Relaxed point defects in Ba4Sn3O10 (Cmce)

Each is one defect in a periodic cell, named by the atoms that it adds and removes. Nearby atoms may have rearranged, and its site needn't be the most stable one. Unless it was free, the lattice is the bulk crystal's, which may come from another functional.

Se in place of one Sn atom (Ba24O60SeSn17, charge +2), loosely relaxed in r2SCAN:
102
Lattice="-8.9747 -6.7122 0 8.9747 -6.7122 0 0 0 13.8413" pbc="T T T"
Sn -3 -6.714 0.001
Sn 2.999 -6.712 0.002
Se 8.971 -6.71 0
O -1.251 -1.274 0.387
O 1.251 -1.268 0.386
O -4.377 -8.202 0.513
O -1.642 -8.202 0.521
O 1.642 -8.202 0.52
O 4.375 -8.201 0.511
Ba 0.001 -10.188 1.581
Ba -3.03 -3.576 1.604
Ba 3.027 -3.578 1.603
O 0.001 -12.997 1.761
Ba -5.944 -6.265 1.957
O -3.007 -6.283 2.022
Ba 0.002 -6.272 1.962
O 3.008 -6.283 2.023
Ba 5.949 -6.27 1.952
O 0.001 -3.717 2.017
Sn -3.006 -8.515 2.141
Sn 3.005 -8.514 2.141
Sn -0.001 -1.778 2.131
O -3.021 -10.485 2.237
O 3.021 -10.485 2.238
O -1.493 -8.248 3.44
O 1.492 -8.249 3.441
O -1.509 -1.424 3.369
O 1.508 -1.424 3.367
O -4.493 -8.259 3.468
O 4.492 -8.259 3.468
O -0.002 -10.489 4.633
O -2.864 -3.76 4.573
O 2.865 -3.759 4.573
Sn -6.015 -8.507 4.757
Sn 0 -8.518 4.765
Sn 6.013 -8.507 4.758
O -5.983 -6.292 4.903
Ba -2.989 -6.281 4.947
O -0.001 -6.297 4.898
Ba 2.986 -6.282 4.948
O 5.982 -6.292 4.902
Ba 0 -12.973 5.026
Ba -3.002 -10.25 5.328
Ba 3 -10.25 5.327
Ba -0.001 -3.557 5.435
O -4.645 -8.233 6.397
O -1.361 -8.214 6.399
O 1.359 -8.215 6.4
O 4.643 -8.234 6.397
O -1.607 -1.476 6.386
O 1.607 -1.476 6.386
Sn -5.97 -6.712 6.92
Sn 0 -6.713 6.919
Sn 5.969 -6.714 6.919
O -4.644 -5.192 7.444
O -1.36 -5.212 7.441
O 1.359 -5.212 7.442
O 4.643 -5.193 7.443
O -1.609 -11.95 7.453
O 1.607 -11.949 7.454
Ba 0 -9.868 8.411
Ba -2.999 -3.174 8.512
Ba 3.001 -3.176 8.512
Ba -0.002 -0.454 8.814
O -5.983 -7.134 8.937
Ba -2.989 -7.145 8.892
O -0.002 -7.128 8.942
Ba 2.986 -7.144 8.89
O 5.98 -7.133 8.938
Sn -6.015 -4.919 9.082
Sn -0.001 -4.907 9.076
Sn 6.013 -4.919 9.082
O 0.001 -2.936 9.208
O -2.867 -9.666 9.265
O 2.868 -9.666 9.265
O -4.493 -5.167 10.372
O -1.494 -5.176 10.399
O 1.492 -5.178 10.4
O 4.492 -5.166 10.373
O -1.509 -12.004 10.471
O 1.507 -12.002 10.471
O -3.025 -2.94 11.601
O 3.018 -2.939 11.602
Sn -0.002 -11.647 11.709
Sn -3.007 -4.91 11.699
Sn 3.005 -4.909 11.699
O -0.004 -9.708 11.814
O -3.007 -7.142 11.819
O 3.009 -7.142 11.819
Ba -5.945 -7.158 11.883
Ba -0.001 -7.156 11.878
Ba 5.952 -7.159 11.887
O 0.003 -0.427 12.082
Ba 3.028 -9.852 12.236
Ba -3.031 -9.848 12.234
Ba -0.002 -3.238 12.263
O -4.377 -5.226 13.328
O -1.643 -5.226 13.318
O 1.641 -5.226 13.318
O 4.376 -5.225 13.326
O 1.251 -12.153 13.454
O -1.253 -12.15 13.452

Se in place of one Sn atom (Ba24O60SeSn17), loosely relaxed in r2SCAN:
102
Lattice="-8.9747 -6.7122 0 8.9747 -6.7122 0 0 0 13.8413" pbc="T T T"
O -1.632 -8.256 0.496
O 1.633 -8.255 0.497
O -4.351 -8.217 0.51
O 4.352 -8.216 0.51
O -1.359 -1.483 0.467
O 1.359 -1.483 0.466
Ba 0.001 -10.309 1.535
Ba -2.955 -3.546 1.595
Ba 2.956 -3.546 1.597
Ba -6.013 -6.28 1.902
Ba 0 -6.295 1.949
Ba 6.014 -6.28 1.903
O 0 -13.031 2.008
O -2.945 -6.314 2.006
O 2.948 -6.314 2.007
Sn -2.999 -8.529 2.144
Sn 3 -8.527 2.144
Sn 0.001 -1.766 2.064
O 0.002 -3.756 2.203
O -3.062 -10.491 2.311
O 3.061 -10.49 2.309
O -1.491 -1.572 3.44
O 1.493 -1.572 3.44
O -1.495 -8.27 3.454
O 1.497 -8.269 3.455
O -4.467 -8.213 3.488
O 4.469 -8.215 3.488
O 0.002 -10.495 4.748
O -3.015 -3.765 4.674
O 3.018 -3.763 4.675
Sn -5.988 -8.5 4.769
Sn 0.001 -8.524 4.762
Sn 5.99 -8.502 4.769
Ba 0.002 -13.019 4.902
O -6.004 -6.281 4.909
Ba -2.997 -6.287 4.947
O 0.001 -6.283 4.867
Ba 2.998 -6.286 4.948
O 6.006 -6.283 4.91
Ba -3.016 -10.254 5.277
Ba 3.016 -10.254 5.276
Ba 0.001 -3.526 5.261
O -4.639 -8.185 6.431
O -1.364 -8.189 6.386
O 1.366 -8.189 6.387
O 4.641 -8.187 6.431
O -1.621 -1.487 6.404
O 1.622 -1.487 6.404
Sn -6.006 -6.694 6.925
Sn 0 -6.688 6.888
Sn 6.006 -6.696 6.927
O -1.631 -11.895 7.449
O 1.632 -11.894 7.448
O -1.365 -5.208 7.412
O 1.365 -5.207 7.413
O -4.614 -5.221 7.461
O 4.614 -5.222 7.458
Ba 0 -9.865 8.278
Ba -2.955 -3.151 8.463
Ba 2.956 -3.15 8.462
Ba -2.999 -7.137 8.889
O 0 -7.116 8.917
Ba 2.999 -7.138 8.889
Ba 0 -0.439 8.937
O -6.06 -7.072 8.969
O 6.06 -7.072 8.97
Sn 0 -4.898 9.043
Sn -5.973 -4.871 9.054
Sn 5.972 -4.872 9.052
O -0.001 -2.937 9.136
O -2.992 -9.632 9.175
O 2.988 -9.631 9.181
O -1.524 -5.186 10.338
O 1.522 -5.186 10.339
O -1.355 -11.743 10.369
O 1.354 -11.749 10.368
O -4.585 -5.191 10.462
O 4.582 -5.191 10.459
O 0.004 -9.714 11.445
Se 0 -11.44 11.491
O -3.019 -2.95 11.576
O 3.019 -2.95 11.575
Sn -2.995 -4.915 11.69
Sn 2.994 -4.915 11.689
O -2.983 -7.14 11.805
Ba 0 -7.104 11.82
O 2.984 -7.139 11.805
O -0.002 -0.573 11.777
Ba -6.037 -7.154 11.932
Ba 6.037 -7.155 11.932
Ba 0 -3.158 12.327
Ba -3.03 -9.935 12.361
Ba 3.031 -9.934 12.36
O -1.599 -5.26 13.291
O 1.6 -5.259 13.292
O -4.313 -5.219 13.348
O 4.314 -5.219 13.347
O -1.513 -11.955 13.517
O 1.513 -11.956 13.517
Sn 0 -13.326 13.722
Sn -2.972 -6.732 13.829
Sn 2.973 -6.732 13.829

Se in place of one Sn atom (Ba24O60SeSn17, charge +1, atomic moments summing to 0.9 μB), loosely relaxed in r2SCAN:
102
Lattice="-8.9747 -6.7122 0 8.9747 -6.7122 0 0 0 13.8413" pbc="T T T"
Sn -2.993 -6.718 0
Sn 2.995 -6.717 0
O -4.355 -8.218 0.52
O -1.627 -8.212 0.502
O 1.629 -8.21 0.502
O 4.357 -8.217 0.518
O -1.37 -1.46 0.481
O 1.374 -1.455 0.479
Ba 0.001 -10.258 1.572
Ba -2.962 -3.544 1.588
Ba 2.966 -3.543 1.59
O 0.003 -12.976 1.931
Ba -5.969 -6.301 1.976
O -2.991 -6.305 2.023
Ba 0.001 -6.274 1.96
O 2.995 -6.304 2.023
Ba 5.973 -6.299 1.973
Sn -2.99 -8.532 2.141
Sn 2.993 -8.532 2.139
Sn 0.003 -1.761 2.101
O 2.966 -10.5 2.249
O 0.004 -3.737 2.213
O -2.966 -10.5 2.253
O -1.49 -1.5 3.443
O 1.495 -1.501 3.444
O -4.473 -8.273 3.486
O 4.478 -8.276 3.483
O -1.49 -8.246 3.451
O 1.496 -8.245 3.452
O 0.002 -10.486 4.694
O -2.941 -3.768 4.669
O 2.946 -3.767 4.672
Sn -5.996 -8.51 4.785
Sn 0.002 -8.516 4.769
Sn 6 -8.511 4.784
Ba 0.002 -12.998 4.946
O -5.972 -6.282 4.909
O 0.002 -6.29 4.893
O 5.975 -6.285 4.909
Ba -2.985 -6.289 4.955
Ba 2.989 -6.288 4.955
Ba -2.999 -10.247 5.305
Ba 3 -10.247 5.305
Ba 0.001 -3.546 5.302
O -4.641 -8.2 6.439
O -1.363 -8.203 6.396
O 1.366 -8.203 6.397
O 4.643 -8.202 6.437
O -1.618 -1.472 6.412
O 1.619 -1.472 6.412
Sn -5.993 -6.692 6.931
Sn 0.001 -6.706 6.913
Sn 5.994 -6.694 6.932
O -1.365 -5.223 7.441
O 1.366 -5.222 7.442
O -1.623 -11.904 7.452
O 1.625 -11.903 7.454
O -4.631 -5.199 7.47
O 4.632 -5.2 7.468
Ba 0 -9.875 8.353
Ba -2.951 -3.159 8.476
Ba 2.953 -3.158 8.477
Ba -2.995 -7.133 8.894
O 0 -7.137 8.94
Ba 2.996 -7.133 8.893
Ba 0 -0.432 8.911
O -6.052 -7.07 8.978
O 6.051 -7.073 8.978
Sn -5.997 -4.872 9.072
Sn 0 -4.914 9.067
Sn 5.998 -4.874 9.07
O -2.92 -9.633 9.235
O 2.915 -9.632 9.241
O -0.001 -2.948 9.162
O -1.345 -11.769 10.412
O 1.343 -11.773 10.413
O -4.563 -5.17 10.439
O -1.504 -5.202 10.38
O 1.502 -5.204 10.382
O 4.561 -5.171 10.435
Se 0.003 -11.555 11.623
O -3.005 -2.947 11.569
O 3.003 -2.948 11.565
O 0.003 -9.84 11.697
Sn -3.001 -4.913 11.697
Sn 3.001 -4.913 11.696
O -3.003 -7.134 11.816
O 3.004 -7.134 11.816
O 0 -0.551 11.771
Ba -5.999 -7.159 11.879
Ba 6.001 -7.156 11.878
Ba 0 -7.139 11.869
Ba -3.035 -9.889 12.297
Ba 3.041 -9.886 12.295
Ba 0.001 -3.192 12.262
O -1.354 -11.896 13.226
O 1.348 -11.891 13.214
O -4.348 -5.218 13.342
O -1.62 -5.242 13.311
O 1.621 -5.242 13.312
O 4.348 -5.216 13.34
Sn -0.001 -13.41 13.737
